Relaxed point defects in Cu2HgIn2S5 (C2221)

Each is one defect in a periodic cell, named by the atoms that it adds and removes. Nearby atoms may have rearranged, and its site needn't be the most stable one. Unless it was free, the lattice is the bulk crystal's, which may come from another functional.

One Cu vacancy (Cu15Hg8In16S40), relaxed in r2SCAN:
79
Lattice="11.1703 0 0 -5.5851 0 -11.1431 8.3777 14.2032 16.7147" pbc="T T T"
S -1.543 0.002 -8.346
Cu 2.795 1.362 -6.966
Cu -2.821 1.353 -6.947
S -1.401 2.729 -5.714
S 4.175 2.741 -5.716
S 1.544 0.003 -5.575
In 5.607 1.34 -4.21
In 2.793 4.146 -4.179
In 8.378 4.13 -4.179
In -0.022 1.34 -4.147
S 4.041 0.003 -2.782
S -1.298 5.457 -2.698
S 4.29 5.462 -2.694
S 1.41 2.741 -2.641
S 6.986 2.729 -2.643
Cu 2.79 1.362 -1.391
Cu 8.406 1.353 -1.411
Cu 0.002 4.069 -1.393
Cu 5.588 4.063 -1.398
Hg 2.789 7.102 -1.403
Hg 8.396 7.097 -1.384
S 4.177 2.741 -0.143
S 9.761 2.747 -0.139
S 1.29 5.475 -0.093
S 6.884 5.46 -0.095
S 7.128 0.002 -0.011
S 4.097 8.733 0.088
S 9.669 8.754 0.089
In 5.585 1.361 1.393
In 11.17 1.372 1.393
In 2.789 4.158 1.387
In 8.381 4.158 1.399
Hg 5.585 7.106 1.393
Hg 11.17 7.14 1.393
Cu 2.787 10.148 1.361
Cu 8.383 10.148 1.425
S 4.2 11.462 2.643
S 9.785 11.472 2.635
S 7.073 8.733 2.697
S 1.502 8.754 2.697
S 6.993 2.741 2.929
S 12.579 2.747 2.925
S 4.287 5.46 2.881
S 9.88 5.475 2.879
Cu 5.583 4.063 4.183
Cu 11.168 4.069 4.179
Hg 2.775 7.097 4.169
Hg 8.381 7.102 4.188
In 5.582 10.059 4.183
In 11.138 10.086 4.152
In 8.393 12.795 4.155
In 2.772 12.855 4.157
S 6.88 5.462 5.48
S 12.469 5.457 5.484
S 4.344 14.197 5.58
S 4.083 8.736 5.662
S 9.682 8.739 5.669
S 6.964 11.468 5.725
S 12.562 11.457 5.707
Cu 11.174 12.835 6.943
Hg 5.581 7.112 6.964
Hg 11.175 7.112 6.965
Cu 8.378 10.135 6.964
Cu 13.963 10.135 6.964
Cu 5.582 12.835 6.986
S 4.194 11.457 8.222
S 9.791 11.468 8.204
S 7.073 8.739 8.26
S 12.672 8.736 8.267
S 12.412 14.197 8.349
In 11.174 10.059 9.746
In 5.618 10.086 9.777
In 8.362 12.795 9.774
In 13.984 12.855 9.771
S 15.513 14.193 11.143
S 6.97 11.472 11.294
S 12.556 11.462 11.286
Cu 11.17 12.84 12.536
S 17.998 14.193 13.929
